Relaxed structures: ZrPd2P2

One point defect at a time was put into ZrPd2P2: P-on-Pd antisite; C interstitial. The perfect cell has 30 atoms. Its lattice was held, and the atoms relaxed.

ZrPd2P2 (P-3m1), relaxed in PBEsol:
{"group": "P-3m1", "cell": {"a": 3.881, "c": 6.183}, "sites": [["P", "2d", "1/3", "2/3", 0.2417], ["Pd", "2d", "1/3", "2/3", 0.6425], ["Zr", "1a", 0, 0, 0]]}

ZrPd2P2 (P-3m1), relaxed in r2SCAN+SOC:
{"group": "P-3m1", "cell": {"a": 3.902, "c": 6.277}, "sites": [["P", "2d", "1/3", "2/3", 0.7587], ["Pd", "2d", "1/3", "2/3", 0.3587], ["Zr", "1a", 0, 0, 0]]}

A neutral P-on-Pd antisite in ZrPd2P2 (P-3m1), 30-atom cell, relaxed in r2SCAN:
{"group": "P31m", "cell": {"a": 6.759, "c": 12.552}, "sites": [["P", "1a", 0, 0, 0.1176], ["P", "1a", 0, 0, 0.6226], ["P", "1a", 0, 0, 0.8096], ["P", "2b", "1/3", "2/3", 0.1212], ["P", "2b", "1/3", "2/3", 0.619], ["P", "3c", 0, 0.3126, 0.8753], ["P", "3c", 0, 0.3331, 0.3798], ["Pd", "1a", 0, 0, 0.3217], ["Pd", "2b", "1/3", "2/3", 0.3201], ["Pd", "2b", "1/3", "2/3", 0.8307], ["Pd", "3c", 0, 0.3355, 0.1791], ["Pd", "3c", 0, 0.3431, 0.6757], ["Zr", "3c", 0, 0.664, 0.4994], ["Zr", "3c", 0, 0.6684, 0.0063]]}

A neutral P-on-Pd antisite in ZrPd2P2 (P-3m1), 30-atom cell, relaxed in PBEsol:
{"group": "P31m", "cell": {"a": 6.722, "c": 12.365}, "sites": [["P", "1a", 0, 0, 0.1182], ["P", "1a", 0, 0, 0.6192], ["P", "1a", 0, 0, 0.8128], ["P", "2b", "1/3", "2/3", 0.1218], ["P", "2b", "1/3", "2/3", 0.6207], ["P", "3c", 0, 0.6674, 0.3796], ["P", "3c", 0, 0.6818, 0.8765], ["Pd", "1a", 0, 0, 0.3205], ["Pd", "2b", "1/3", "2/3", 0.3212], ["Pd", "2b", "1/3", "2/3", 0.8282], ["Pd", "3c", 0, 0.662, 0.6756], ["Pd", "3c", 0, 0.6651, 0.1788], ["Zr", "3c", 0, 0.3334, 0.0047], ["Zr", "3c", 0, 0.3353, 0.4999]]}

A neutral P-on-Pd antisite in ZrPd2P2 (P-3m1), 30-atom cell, relaxed in r2SCAN+SOC:
{"group": "P31m", "cell": {"a": 6.759, "c": 12.555}, "sites": [["P", "1a", 0, 0, 0.1904], ["P", "1a", 0, 0, 0.3772], ["P", "1a", 0, 0, 0.8824], ["P", "2b", "1/3", "2/3", 0.381], ["P", "2b", "1/3", "2/3", 0.8788], ["P", "3c", 0, 0.6668, 0.6202], ["P", "3c", 0, 0.6874, 0.1247], ["Pd", "1a", 0, 0, 0.6782], ["Pd", "2b", "1/3", "2/3", 0.1694], ["Pd", "2b", "1/3", "2/3", 0.6799], ["Pd", "3c", 0, 0.6569, 0.3244], ["Pd", "3c", 0, 0.6645, 0.8208], ["Zr", "3c", 0, 0.3317, 0.9937], ["Zr", "3c", 0, 0.336, 0.5007]]}

A neutral C interstitial in ZrPd2P2 (P-3m1), 30-atom cell, relaxed in r2SCAN:
31
Lattice="5.8537 -3.3796 0 0 -6.7593 0 0 0 -12.5517" pbc="T T T"
C 5.791 -7.07 -12.184
P 5.791 -5.637 -11.121
P 1.903 -5.692 -10.975
P 3.825 -2.312 -10.975
Pd 5.791 -8.028 -10.298
Pd 3.868 -4.567 -10.298
Pd 1.86 -1.187 -10.298
Pd 5.791 -5.691 -8.575
Pd 1.896 -5.687 -8.499
Pd 3.831 -2.307 -8.499
P 5.791 -7.911 -7.786
P 3.858 -4.547 -7.789
P 1.87 -1.168 -7.789
Zr 3.831 -6.761 -6.283
Zr 1.897 -3.381 -6.283
Zr 5.791 -3.389 -6.282
P 1.884 -5.604 -4.776
P 5.791 -5.609 -4.813
P 3.844 -2.225 -4.776
Pd 5.791 -7.854 -4.118
Pd 1.9 -7.836 -4.047
Pd 3.828 -4.457 -4.047
Pd 3.943 -8.881 -2.253
Pd 5.791 -5.624 -2.338
Pd 1.784 -5.501 -2.253
P 3.884 -4.447 -1.578
P 1.844 -1.067 -1.578
P 5.791 -7.727 -1.33
Zr 3.582 -6.649 -0.072
Zr 2.146 -3.269 -0.072
Zr 5.791 -3.378 -0.013

A neutral C interstitial in ZrPd2P2 (P-3m1), 30-atom cell, relaxed in PBEsol:
31
Lattice="5.8216 -3.3611 0 0 -6.7222 0 0 0 -12.3652" pbc="T T T"
C 5.759 -7.07 -12.007
P 5.759 -5.606 -10.967
P 1.893 -5.637 -10.814
P 3.804 -2.275 -10.814
Pd 5.759 -7.981 -10.121
Pd 3.854 -4.522 -10.148
Pd 1.843 -1.161 -10.148
Pd 5.759 -5.65 -8.444
Pd 1.889 -5.643 -8.363
Pd 3.808 -2.282 -8.363
P 5.759 -7.859 -7.659
P 3.837 -4.516 -7.675
P 1.859 -1.155 -7.675
Zr 3.81 -6.722 -6.189
Zr 1.887 -3.361 -6.189
Zr 5.759 -3.365 -6.189
P 1.87 -5.575 -4.702
P 5.759 -5.584 -4.741
P 3.826 -2.214 -4.702
Pd 1.888 -7.802 -4.002
Pd 5.759 -7.812 -4.032
Pd 3.808 -4.441 -4.002
Pd 5.759 -5.583 -2.296
Pd 3.9 -8.854 -2.222
Pd 1.796 -5.492 -2.222
P 3.863 -4.43 -1.561
P 1.833 -1.069 -1.561
P 5.759 -7.7 -1.352
Zr 3.572 -6.627 -0.062
Zr 2.124 -3.266 -0.062
Zr 5.759 -3.356 -0.01

A neutral C interstitial in ZrPd2P2 (P-3m1), 30-atom cell, relaxed in r2SCAN+SOC:
31
Lattice="5.8532 -3.3794 0 0 -6.7587 0 0 0 -12.5549" pbc="T T T"
C 5.79 -7.071 -12.186
P 5.79 -5.636 -11.122
P 1.902 -5.692 -10.978
P 3.825 -2.313 -10.978
Pd 5.79 -8.028 -10.299
Pd 3.866 -4.567 -10.3
Pd 1.862 -1.187 -10.3
Pd 5.79 -5.691 -8.578
Pd 1.896 -5.687 -8.501
Pd 3.831 -2.307 -8.501
P 5.79 -7.91 -7.789
P 3.858 -4.547 -7.791
P 1.87 -1.168 -7.791
Zr 3.831 -6.761 -6.284
Zr 1.897 -3.381 -6.284
Zr 5.79 -3.389 -6.284
P 1.884 -5.604 -4.777
P 5.79 -5.609 -4.814
P 3.843 -2.225 -4.777
Pd 5.79 -7.853 -4.12
Pd 1.899 -7.836 -4.048
Pd 3.828 -4.456 -4.048
Pd 3.944 -8.879 -2.255
Pd 5.79 -5.625 -2.339
Pd 1.784 -5.499 -2.255
P 3.883 -4.446 -1.579
P 1.844 -1.066 -1.579
P 5.79 -7.727 -1.329
Zr 3.582 -6.646 -0.073
Zr 2.145 -3.266 -0.073
Zr 5.79 -3.38 -0.012
